Relaxed structures: P213 RhSi(111) on R-3m NiBr2(0001)

1 cell of RhSi(111) on 3 of NiBr2(0001), with [10-1] along [1-100]; the film is strained by −4.6% and −4.6% in the plane and +5.0% along its normal. The learned potential PET-MAD placed the film on the substrate, for up to three pairs of terminations. DFT then relaxed up to 6 Å on each side of the interface, with the rest of the substrate held and the rest of the film rigid, and the same atoms of each slab alone.

The interface (18 Br, 9 Ni, 20 Rh and 20 Si atoms), relaxed in r2SCAN+rVV10:
67
Lattice="0 6.3097 0 -5.4643 -3.1548 0 0 0 44.8" pbc="T T F"
Br -3.643 0 7.092
Br 0 0 7.092
Br -1.821 3.155 7.092
Ni -3.643 -2.103 8.511
Ni -1.821 1.052 8.511
Ni 0 4.206 8.511
Br -1.821 -1.052 9.93
Br -3.643 2.103 9.93
Br 0 2.103 9.93
Br -3.643 -2.103 13.163
Br -1.821 1.052 13.163
Br 0 4.206 13.163
Ni -1.821 -1.052 14.582
Ni -3.643 2.103 14.582
Ni 0 2.103 14.582
Br -3.643 0 16.001
Br 0 0 16.001
Br -1.821 3.155 16.001
Br -3.643 2.103 19.219
Br -1.821 -1.051 19.288
Br 0 2.104 19.277
Ni -3.646 0.02 20.645
Ni -5.445 3.148 20.645
Ni -1.838 3.143 20.645
Br -5.445 1.058 22.101
Br -1.835 1.067 22.1
Br -3.648 4.189 22.102
Rh -5.011 1.208 24.633
Rh -2.17 1.372 24.632
Rh -3.731 3.749 24.633
Si -3.345 -0.44 25.424
Si -0.527 -0.021 25.424
Si -1.575 3.64 25.425
Rh -5.459 -1.043 26.338
Si -3.636 2.11 26.432
Rh -2.019 0.527 27.377
Rh -3.075 4.302 27.378
Rh -0.348 4.657 27.375
Si -5.222 -2.606 28.29
Si -4.223 -0.059 28.29
Si -1.463 2.688 28.289
Rh -3.635 2.111 29.116
Si -1.814 -1.045 29.287
Rh -3.982 -1.65 30.213
Rh -1.255 1.135 30.214
Rh -0.206 3.691 30.213
Si -3.406 0.558 31.122
Si -5.096 2.688 31.122
Si -2.404 3.087 31.121
Rh -1.814 -1.044 31.954
Si -5.457 -1.046 32.134
Rh -4.899 1.162 33.025
Rh -2.183 1.492 33.026
Rh -3.825 3.681 33.028
Si -3.27 -0.457 33.94
Si -0.579 -0.077 33.94
Si -1.594 3.712 33.937
Rh -5.458 -1.044 34.636
Si -3.639 2.111 34.949
Rh -1.895 0.52 35.858
Rh -3.126 4.419 35.859
Rh -0.428 4.554 35.858
Si -5.207 -2.506 36.904
Si -4.316 -0.093 36.905
Si -1.395 2.631 36.901
Rh -3.639 2.111 37.269
Si -1.818 -1.036 37.739

The strained slab of P213 RhSi(111) alone (20 Rh and 20 Si atoms), relaxed in r2SCAN+rVV10:
40
Lattice="0 6.3097 0 -5.4643 -3.1548 0 0 0 26.88" pbc="T T F"
Rh -4.946 1.219 6.896
Rh -2.208 1.424 6.896
Rh -3.755 3.69 6.893
Si -3.322 -0.474 7.571
Si -0.565 -0.022 7.573
Si -1.555 3.676 7.573
Rh -5.458 -1.043 8.524
Si -3.635 2.111 8.668
Rh -2.008 0.521 9.618
Rh -3.072 4.313 9.617
Rh -0.359 4.653 9.618
Si -5.218 -2.601 10.488
Si -4.226 -0.059 10.486
Si -1.458 2.683 10.488
Rh -3.633 2.11 11.331
Si -1.815 -1.044 11.514
Rh -3.982 -1.65 12.424
Rh -1.255 1.135 12.425
Rh -0.206 3.692 12.424
Si -3.406 0.559 13.333
Si -5.096 2.688 13.333
Si -2.405 3.087 13.332
Rh -1.815 -1.044 14.165
Si -5.458 -1.046 14.345
Rh -4.899 1.162 15.236
Rh -2.183 1.492 15.237
Rh -3.825 3.681 15.239
Si -1.594 3.713 16.148
Si -3.27 -0.457 16.15
Si -0.58 -0.076 16.151
Rh -5.458 -1.044 16.847
Si -3.639 2.111 17.159
Rh -1.895 0.52 18.068
Rh -3.127 4.419 18.07
Rh -0.428 4.554 18.069
Si -5.207 -2.505 19.114
Si -4.317 -0.092 19.116
Si -1.396 2.631 19.111
Rh -3.639 2.111 19.479
Si -1.818 -1.035 19.95

The interface (18 Br, 9 Ni, 20 Rh and 20 Si atoms), relaxed in r2SCAN+rVV10:
67
Lattice="0 6.3097 0 -5.4643 -3.1548 0 0 0 44.8" pbc="T T F"
Br -3.643 0 6.763
Br 0 0 6.763
Br -1.821 3.155 6.763
Ni -3.643 -2.103 8.181
Ni -1.821 1.052 8.181
Ni 0 4.206 8.181
Br -1.821 -1.052 9.6
Br -3.643 2.103 9.6
Br 0 2.103 9.6
Br -3.643 -2.103 12.834
Br -1.821 1.052 12.834
Br 0 4.206 12.834
Ni -1.821 -1.052 14.253
Ni -3.643 2.103 14.253
Ni 0 2.103 14.253
Br -3.643 0 15.672
Br 0 0 15.672
Br -1.821 3.155 15.672
Br -5.463 -1.051 18.926
Br -3.641 2.103 18.93
Br -1.82 5.258 18.924
Ni -3.643 0.001 20.337
Ni -5.461 3.155 20.335
Ni -1.82 3.155 20.338
Br -3.641 -2.081 21.771
Br -1.8 1.039 21.77
Br -0.017 4.198 21.774
Si -3.592 2.109 24.521
Rh -1.938 0.548 25.29
Rh -3.069 4.325 25.29
Rh -0.31 4.612 25.284
Si -5.176 -2.605 26.062
Si -4.186 -0.058 26.055
Si -1.419 2.683 26.058
Rh -3.592 2.109 27.018
Si -1.768 5.264 27.152
Rh -3.946 -1.649 28.067
Rh -1.204 1.144 28.066
Rh -0.157 3.679 28.067
Si -3.362 0.55 28.985
Si -5.055 2.691 28.985
Si -2.356 3.086 28.986
Rh -1.768 5.264 29.802
Si -5.412 -1.046 29.994
Rh -4.853 1.133 30.907
Rh -2.115 1.503 30.906
Rh -3.804 3.69 30.906
Si -3.229 -0.469 31.816
Si -0.538 -0.07 31.814
Si -1.539 3.712 31.815
Rh -5.412 -1.046 32.647
Si -3.591 2.108 32.822
Rh -1.959 0.519 33.717
Rh -3.027 4.318 33.716
Rh -0.321 4.647 33.716
Si -5.188 -2.593 34.645
Si -4.185 -0.077 34.648
Si -1.399 2.689 34.648
Rh -3.591 2.109 35.32
Si -1.772 5.266 35.664
Rh -3.979 -1.724 36.525
Rh -1.256 1.207 36.528
Rh -0.081 3.695 36.528
Si -3.379 0.545 37.477
Si -5.058 2.711 37.481
Si -2.343 3.078 37.484
Rh -1.772 5.266 38.067

The strained slab of P213 RhSi(111) alone (20 Rh and 20 Si atoms), relaxed in r2SCAN+rVV10:
40
Lattice="0 6.3097 0 -5.4643 -3.1548 0 0 0 26.88" pbc="T T F"
Si -3.586 2.108 6.612
Rh -3.06 4.324 7.445
Rh -0.306 4.622 7.441
Rh -1.938 0.549 7.452
Si -5.168 -2.602 8.197
Si -4.184 -0.055 8.189
Si -1.415 2.687 8.195
Rh -3.589 2.112 9.146
Si -1.766 5.264 9.311
Rh -3.946 -1.653 10.209
Rh -1.205 1.15 10.209
Rh -0.148 3.682 10.209
Si -3.359 0.553 11.124
Si -5.053 2.692 11.123
Si -2.355 3.088 11.125
Rh -1.766 5.265 11.946
Si -5.41 -1.044 12.137
Rh -4.851 1.135 13.048
Rh -2.113 1.504 13.047
Rh -3.802 3.691 13.047
Si -3.227 -0.467 13.957
Si -0.536 -0.068 13.955
Si -1.537 3.713 13.956
Rh -5.41 -1.044 14.788
Si -3.589 2.11 14.963
Rh -1.957 0.521 15.858
Rh -3.025 4.319 15.857
Rh -0.319 4.649 15.857
Si -5.186 -2.591 16.786
Si -4.183 -0.076 16.789
Si -1.397 2.69 16.789
Rh -3.589 2.111 17.461
Si -1.77 5.267 17.805
Rh -3.977 -1.723 18.666
Rh -1.254 1.208 18.669
Rh -0.079 3.697 18.669
Si -3.377 0.547 19.618
Si -5.056 2.712 19.622
Si -2.341 3.08 19.625
Rh -1.77 5.268 20.208

The interface (18 Br, 9 Ni, 20 Rh and 20 Si atoms), relaxed in r2SCAN+rVV10:
67
Lattice="0 6.3097 0 -5.4643 -3.1548 0 0 0 44.8" pbc="T T F"
Br -3.643 0 7.019
Br 0 0 7.019
Br -1.821 3.155 7.019
Ni -3.643 -2.103 8.438
Ni -1.821 1.052 8.438
Ni 0 4.206 8.438
Br -1.821 -1.052 9.857
Br -3.643 2.103 9.857
Br 0 2.103 9.857
Br -3.643 -2.103 13.091
Br -1.821 1.052 13.091
Br 0 4.206 13.091
Ni -1.821 -1.052 14.509
Ni -3.643 2.103 14.509
Ni 0 2.103 14.509
Br -3.643 0 15.928
Br 0 0 15.928
Br -1.821 3.155 15.928
Br -5.459 -1.032 19.194
Br -3.659 2.101 19.192
Br -1.81 5.247 19.192
Ni -3.621 0.015 20.592
Ni -0.021 0.013 20.59
Ni -1.822 3.134 20.592
Br -3.643 -2.1 21.98
Br -1.821 1.055 22.047
Br -5.464 1.062 22.104
Rh -5.443 1.197 24.792
Si -3.619 -1.955 24.967
Rh -3.027 0.163 25.754
Rh -0.287 0.659 25.754
Rh -2.085 2.783 25.764
Si -5.226 -0.333 26.571
Si -4.226 2.155 26.567
Si -1.414 4.937 26.567
Rh -3.623 -1.953 27.516
Si -1.799 1.201 27.651
Rh -3.99 0.586 28.544
Rh -1.238 3.41 28.546
Rh -0.17 5.923 28.545
Si -5.087 -1.375 29.476
Si -2.39 -0.971 29.475
Si -3.388 2.801 29.475
Rh -1.801 1.204 30.286
Si -5.443 1.202 30.483
Rh -3.834 -0.37 31.396
Rh -4.883 3.383 31.397
Rh -2.146 3.753 31.396
Si -1.57 -0.348 32.305
Si -3.26 1.781 32.306
Si -0.569 2.181 32.304
Rh -5.444 1.204 33.099
Si -3.621 -1.951 33.303
Rh -3.069 0.264 34.213
Rh -0.35 0.576 34.213
Rh -1.98 2.776 34.215
Si -5.22 -0.345 35.115
Si -4.212 2.174 35.117
Si -1.433 4.942 35.118
Rh -3.623 -1.95 35.822
Si -1.803 1.207 36.227
Rh -3.953 0.565 37.03
Rh -1.283 3.389 37.033
Rh -0.173 5.974 37.032
Si -5.169 -1.343 37.81
Si -2.33 -0.918 37.813
Si -3.377 2.722 37.809

The strained slab of P213 RhSi(111) alone (20 Rh and 20 Si atoms), relaxed in r2SCAN+rVV10:
40
Lattice="0 6.3097 0 -5.4643 -3.1548 0 0 0 25.92" pbc="T T F"
Rh -5.444 1.209 6.448
Si -3.62 -1.951 6.509
Rh -3.031 0.172 7.341
Rh -0.289 0.66 7.342
Rh -2.081 2.79 7.348
Si -5.225 -0.348 8.174
Si -4.207 2.173 8.175
Si -1.436 4.952 8.174
Rh -3.623 -1.949 9.096
Si -1.799 1.205 9.234
Rh -3.985 0.594 10.134
Rh -1.237 3.407 10.134
Rh -0.177 5.928 10.134
Si -5.084 -1.372 11.065
Si -2.394 -0.97 11.065
Si -3.389 2.808 11.065
Rh -1.801 1.208 11.875
Si -5.444 1.206 12.072
Rh -3.835 -0.366 12.985
Rh -4.884 3.387 12.986
Rh -2.147 3.757 12.985
Si -1.57 -0.344 13.894
Si -3.26 1.785 13.895
Si -0.569 2.184 13.893
Rh -5.444 1.207 14.688
Si -3.622 -1.947 14.893
Rh -3.07 0.268 15.802
Rh -0.351 0.579 15.802
Rh -1.98 2.78 15.804
Si -5.221 -0.342 16.704
Si -4.213 2.178 16.706
Si -1.434 4.946 16.707
Rh -3.623 -1.946 17.41
Si -1.804 1.211 17.816
Rh -3.954 0.569 18.619
Rh -1.284 3.393 18.622
Rh -0.173 5.978 18.621
Si -5.169 -1.34 19.399
Si -2.33 -0.914 19.401
Si -3.378 2.726 19.398
